Relaxed crystal structures

HgSe (R-3), relaxed in r2SCAN:
{"group": "R-3", "cell": {"a": 18.388, "c": 4.277}, "sites": [["Hg", "18f", 0.2233, 0.0623, 0.0309], ["Se", "18f", 0.2439, 0.1874, 0.3334]]}

HgSe (R-3), relaxed in r2SCAN:
{"group": "R-3", "cell": {"a": 10.826, "c": 12.339}, "sites": [["Hg", "18f", 0.3987, 0.2855, 0.0273], ["Se", "18f", 0.2284, 0.2439, 0.2322]]}

HgSe (I4/m), relaxed in r2SCAN:
{"group": "I4/m", "cell": {"a": 8.833, "c": 6.798}, "sites": [["Hg", "8h", 0.2766, 0.9028, 0], ["Se", "8h", 0.3591, 0.172, 0]]}

HgSe (I4), no spin, relaxed in r2SCAN:
{"group": "I4", "cell": {"a": 16.834, "c": 4.374}, "sites": [["Hg", "8c", 0.2461, 0.1457, -0.0266], ["Hg", "8c", 0.0545, 0.274, 0], ["Se", "8c", 0.1502, 0.2068, 0.3438], ["Se", "8c", 0.329, 0.0511, 0.6706]]}

HgSe (I4), relaxed in r2SCAN:
{"group": "I4", "cell": {"a": 16.838, "c": 4.375}, "sites": [["Hg", "8c", 0.2461, 0.1457, 0.9734], ["Hg", "8c", 0.0545, 0.274, 0], ["Se", "8c", 0.1502, 0.2068, 0.3437], ["Se", "8c", 0.3289, 0.051, 0.6707]]}

HgSe (P4), relaxed in r2SCAN:
{"group": "P4", "cell": {"a": 12.654, "c": 4.332}, "sites": [["Hg", "4d", 0.3749, 0.9292, 1.0099], ["Hg", "4d", 0.3035, 0.2242, -0.0266], ["Se", "4d", 0.379, 0.0922, 0.33], ["Se", "4d", 0.3688, 0.7731, 0.6645]]}

HgSe (P43), relaxed in r2SCAN:
{"group": "P4_3", "cell": {"a": 11.902, "c": 4.364}, "sites": [["Hg", "4a", 0.3934, 0.894, 0.989], ["Hg", "4a", 0.3376, 0.2254, 0.9307], ["Se", "4a", 0.3623, 0.0679, 0.299], ["Se", "4a", 0.3784, 0.6965, 0.8068]]}
